Relaxed structures: Cs2K2CdP2

In Cs2K2CdP2, every K atom was replaced by Na or Rb. Each began in the structure of Cs2K2CdP2, and the atoms and the lattice relaxed within its symmetry.

Cs2K2CdP2 (R-3m), relaxed in r2SCAN (VASP):
{"group": "R-3m", "cell": {"a": 5.83, "c": 29.346}, "sites": [["Cd", "3a", 0, 0, 0], ["Cs", "6c", 0, 0, 0.2063], ["K", "6c", 0, 0, 0.3858], ["P", "6c", 0, 0, 0.0816]]}

Cs2K2CdP2 (R-3m), relaxed in SCAN+rVV10 (VASP):
{"group": "R-3m", "cell": {"a": 5.766, "c": 29.182}, "sites": [["Cd", "3a", 0, 0, 0], ["Cs", "6c", 0, 0, 0.2061], ["K", "6c", 0, 0, 0.3847], ["P", "6c", 0, 0, 0.0816]]}

Cs2K2CdP2 (R-3m), relaxed in SCAN (VASP):
{"group": "R-3m", "cell": {"a": 5.815, "c": 29.217}, "sites": [["Cd", "3a", 0, 0, 0], ["Cs", "6c", 0, 0, 0.2063], ["K", "6c", 0, 0, 0.3852], ["P", "6c", 0, 0, 0.0817]]}

Cs2K2CdP2 (R-3m), relaxed in optB88-vdW (SIESTA):
{"group": "R-3m", "cell": {"a": 5.763, "c": 29.167}, "sites": [["Cd", "3a", 0, 0, 0], ["Cs", "6c", 0, 0, 0.2067], ["K", "6c", 0, 0, 0.3853], ["P", "6c", 0, 0, 0.0834]]}

Cs2Na2CdP2 (R-3m), relaxed in PBEsol (VASP):
{"group": "R-3m", "cell": {"a": 5.276, "c": 30.36}, "sites": [["Cd", "3a", 0, 0, 0], ["Cs", "6c", 0, 0, 0.2058], ["Na", "6c", 0, 0, 0.387], ["P", "6c", 0, 0, 0.0784]]}

Cs2Na2CdP2 (R-3m), relaxed in SCAN+rVV10 (VASP):
{"group": "R-3m", "cell": {"a": 5.275, "c": 30.672}, "sites": [["Cd", "3a", 0, 0, 0], ["Cs", "6c", 0, 0, 0.2053], ["Na", "6c", 0, 0, 0.386], ["P", "6c", 0, 0, 0.0774]]}

Cs2Na2CdP2 (R-3m), relaxed in optB88-vdW (SIESTA):
{"group": "R-3m", "cell": {"a": 5.29, "c": 30.844}, "sites": [["Cd", "3a", 0, 0, 0], ["Cs", "6c", 0, 0, 0.2059], ["Na", "6c", 0, 0, 0.3857], ["P", "6c", 0, 0, 0.0785]]}

Cs2Rb2CdP2 (R-3m), relaxed in PBEsol (VASP):
{"group": "R-3m", "cell": {"a": 5.942, "c": 28.42}, "sites": [["Cd", "3a", 0, 0, 0], ["Cs", "6c", 0, 0, 0.2073], ["P", "6c", 0, 0, 0.0842], ["Rb", "6c", 0, 0, 0.3864]]}

Cs2Rb2CdP2 (R-3m), relaxed in SCAN+rVV10 (VASP):
{"group": "R-3m", "cell": {"a": 5.96, "c": 28.748}, "sites": [["Cd", "3a", 0, 0, 0], ["Cs", "6c", 0, 0, 0.2067], ["P", "6c", 0, 0, 0.083], ["Rb", "6c", 0, 0, 0.3848]]}

Cs2Rb2CdP2 (R-3m), relaxed in SCAN (VASP):
{"group": "R-3m", "cell": {"a": 6.011, "c": 28.773}, "sites": [["Cd", "3a", 0, 0, 0], ["Cs", "6c", 0, 0, 0.2071], ["P", "6c", 0, 0, 0.0831], ["Rb", "6c", 0, 0, 0.385]]}

Cs2Rb2CdP2 (R-3m), relaxed in optB88-vdW (SIESTA):
{"group": "R-3m", "cell": {"a": 5.95, "c": 28.679}, "sites": [["Cd", "3a", 0, 0, 0], ["Cs", "6c", 0, 0, 0.2077], ["P", "6c", 0, 0, 0.0849], ["Rb", "6c", 0, 0, 0.3851]]}

Cs2Rb2CdP2 (R-3m), held on the lattice of Cs2K2CdP2, relaxed in r2SCAN (VASP):
{"group": "R-3m", "cell": {"a": 5.83, "c": 29.348}, "sites": [["Cd", "3a", 0, 0, 0], ["Cs", "6c", 0, 0, 0.2058], ["P", "6c", 0, 0, 0.0818], ["Rb", "6c", 0, 0, 0.3837]]}

Cs2Rb2CdP2 (R-3m), held on the lattice of Cs2K2CdP2, relaxed in PBEsol (VASP):
{"group": "R-3m", "cell": {"a": 5.759, "c": 28.835}, "sites": [["Cd", "3a", 0, 0, 0], ["Cs", "6c", 0, 0, 0.2059], ["P", "6c", 0, 0, 0.083], ["Rb", "6c", 0, 0, 0.3847]]}

Cs2Rb2CdP2 (R-3m), held on the lattice of Cs2K2CdP2, relaxed in SCAN+rVV10 (VASP):
{"group": "R-3m", "cell": {"a": 5.767, "c": 29.181}, "sites": [["Cd", "3a", 0, 0, 0], ["Cs", "6c", 0, 0, 0.2051], ["P", "6c", 0, 0, 0.0819], ["Rb", "6c", 0, 0, 0.3829]]}

Cs2Rb2CdP2 (R-3m), held on the lattice of Cs2K2CdP2, relaxed in SCAN (VASP):
{"group": "R-3m", "cell": {"a": 5.815, "c": 29.223}, "sites": [["Cd", "3a", 0, 0, 0], ["Cs", "6c", 0, 0, 0.2059], ["P", "6c", 0, 0, 0.0818], ["Rb", "6c", 0, 0, 0.3832]]}

Cs2Rb2CdP2 (R-3m), held on the lattice of Cs2K2CdP2, relaxed in optB88-vdW (SIESTA):
{"group": "R-3m", "cell": {"a": 5.763, "c": 29.168}, "sites": [["Cd", "3a", 0, 0, 0], ["Cs", "6c", 0, 0, 0.2061], ["P", "6c", 0, 0, 0.0836], ["Rb", "6c", 0, 0, 0.383]]}
